Relaxed crystal structures

Hf3B (P63/mcm), relaxed in r2SCAN:
{"group": "P6_3/mcm", "cell": {"a": 5.738, "c": 5.269}, "sites": [["Hf", "6g", 0.3367, 0, 0.25], ["B", "2b", 0, 0, 0]]}

Hf3B (Cmcm), relaxed in r2SCAN:
{"group": "Cmcm", "cell": {"a": 3.404, "b": 10.471, "c": 8.022}, "sites": [["Hf", "8f", 0, 0.1419, 0.0612], ["Hf", "4c", 0, 0.4121, 0.25], ["B", "4c", 0, 0.7429, 0.25]]}

Hf3B (R-3m), relaxed in r2SCAN:
{"group": "R-3m", "cell": {"a": 3.173, "c": 48.775}, "sites": [["Hf", "6c", 0, 0, 0.035], ["Hf", "6c", 0, 0, 0.2443], ["Hf", "6c", 0, 0, 0.1403], ["B", "6c", 0, 0, 0.3335]]}

Hf3B (Pnma), relaxed in r2SCAN:
{"group": "Pnma", "cell": {"a": 17.587, "b": 3.213, "c": 5.006}, "sites": [["Hf", "4c", 0.0649, 0.25, 0.1229], ["Hf", "4c", 0.2755, 0.25, 0.6268], ["Hf", "4c", 0.3818, 0.25, 0.124], ["B", "4c", 0.0113, 0.25, 0.5893]]}

HfB (Pnma), no spin, relaxed in r2SCAN:
{"group": "Pnma", "cell": {"a": 6.522, "b": 3.218, "c": 4.921}, "sites": [["Hf", "4c", 0.1779, 0.25, 0.1253], ["B", "4c", 0.0292, 0.25, 0.5945]]}

Hf3B (P-3m1), relaxed in r2SCAN:
{"group": "P-3m1", "cell": {"a": 3.174, "c": 16.345}, "sites": [["Hf", "2c", 0, 0, 0.1043], ["Hf", "2d", "1/3", "2/3", 0.2676], ["Hf", "2d", "1/3", "2/3", 0.5804], ["B", "2d", "1/3", "2/3", -0.0005]]}

Hf3B (P-6m2), relaxed in r2SCAN:
{"group": "P-6m2", "cell": {"a": 3.172, "c": 161.531}, "sites": [["Hf", "1a", 0, 0, 0], ["Hf", "2g", 0, 0, 0.0214], ["Hf", "2g", 0, 0, 0.0429], ["Hf", "2g", 0, 0, 0.0643], ["Hf", "2g", 0, 0, 0.0857], ["Hf", "2g", 0, 0, 0.107], ["Hf", "2h", "1/3", "2/3", 0.1232], ["Hf", "2g", 0, 0, 0.1387], ["Hf", "2h", "1/3", "2/3", 0.1546], ["Hf", "2g", 0, 0, 0.1702], ["Hf", "2h", "1/3", "2/3", 0.1859], ["Hf", "2g", 0, 0, 0.2016], ["Hf", "2h", "1/3", "2/3", 0.2173], ["Hf", "2g", 0, 0, 0.233], ["Hf", "2h", "1/3", "2/3", 0.2487], ["Hf", "2g", 0, 0, 0.2644], ["Hf", "2h", "1/3", "2/3", 0.2802], ["Hf", "2g", 0, 0, 0.2959], ["Hf", "2h", "1/3", "2/3", 0.3116], ["Hf", "2g", 0, 0, 0.3273], ["Hf", "2h", "1/3", "2/3", 0.343], ["Hf", "2g", 0, 0, 0.3587], ["Hf", "2h", "1/3", "2/3", 0.3744], ["Hf", "2g", 0, 0, 0.3901], ["Hf", "2h", "1/3", "2/3", 0.4058], ["Hf", "2g", 0, 0, 0.4215], ["Hf", "2h", "1/3", "2/3", 0.4372], ["Hf", "2g", 0, 0, 0.4529], ["Hf", "2h", "1/3", "2/3", 0.4686], ["Hf", "2g", 0, 0, 0.4843], ["Hf", "1d", "1/3", "2/3", 0.5], ["B", "2h", "1/3", "2/3", 0.0107], ["B", "2i", "2/3", "1/3", 0.0107], ["B", "2h", "1/3", "2/3", 0.0321], ["B", "2i", "2/3", "1/3", 0.0321], ["B", "2h", "1/3", "2/3", 0.0536], ["B", "2i", "2/3", "1/3", 0.0536], ["B", "2h", "1/3", "2/3", 0.075], ["B", "2i", "2/3", "1/3", 0.075], ["B", "2h", "1/3", "2/3", 0.0965], ["B", "2i", "2/3", "1/3", 0.0965]]}

Hf3B (Pnma), relaxed in r2SCAN:
{"group": "Pnma", "cell": {"a": 6.316, "b": 8.15, "c": 5.562}, "sites": [["Hf", "8d", 0.1763, 0.0623, 0.3485], ["Hf", "4c", 0.0412, 0.25, 0.8368], ["B", "4c", 0.8725, 0.25, 0.4367]]}

Hf3B (P42/n), relaxed in r2SCAN:
{"group": "P4_2/n", "origin": 2, "cell": {"a": 10.384, "c": 5.152}, "sites": [["Hf", "8g", 0.1643, 0.6368, 0.7169], ["Hf", "8g", 0.118, 0.2848, 0.5123], ["Hf", "8g", 0.0757, 0.54, 0.226], ["B", "8g", 0.0472, 0.2941, 0.0436]]}

Hf3B (Pmc21), relaxed in r2SCAN:
{"group": "Pmc2_1", "cell": {"a": 3.213, "b": 17.658, "c": 4.992}, "sites": [["Hf", "2b", 0.5, 0.0541, 0.1252], ["Hf", "2a", 0, 0.1072, 0.624], ["Hf", "2b", 0.5, 0.2362, 0.3782], ["Hf", "2a", 0, 0.2898, 0.8769], ["Hf", "2a", 0, 0.3963, 0.3742], ["Hf", "2b", 0.5, 0.4482, 0.873], ["B", "2a", 0, 0.1608, 0.0902], ["B", "2b", 0.5, 0.1832, 0.911]]}

Hf3B (Pmn21), relaxed in r2SCAN:
{"group": "Pmn2_1", "cell": {"a": 3.208, "b": 17.638, "c": 4.988}, "sites": [["Hf", "2a", 0, 0.0265, 0.0013], ["Hf", "2a", 0, 0.1304, 0.5001], ["Hf", "2a", 0, 0.3434, 0.0047], ["Hf", "2a", 0, 0.5264, 0.7552], ["Hf", "2a", 0, 0.7101, 0.0044], ["Hf", "2a", 0, 0.8168, 0.5018], ["B", "2a", 0, 0.3969, 0.5378], ["B", "2a", 0, 0.5814, 0.2187]]}
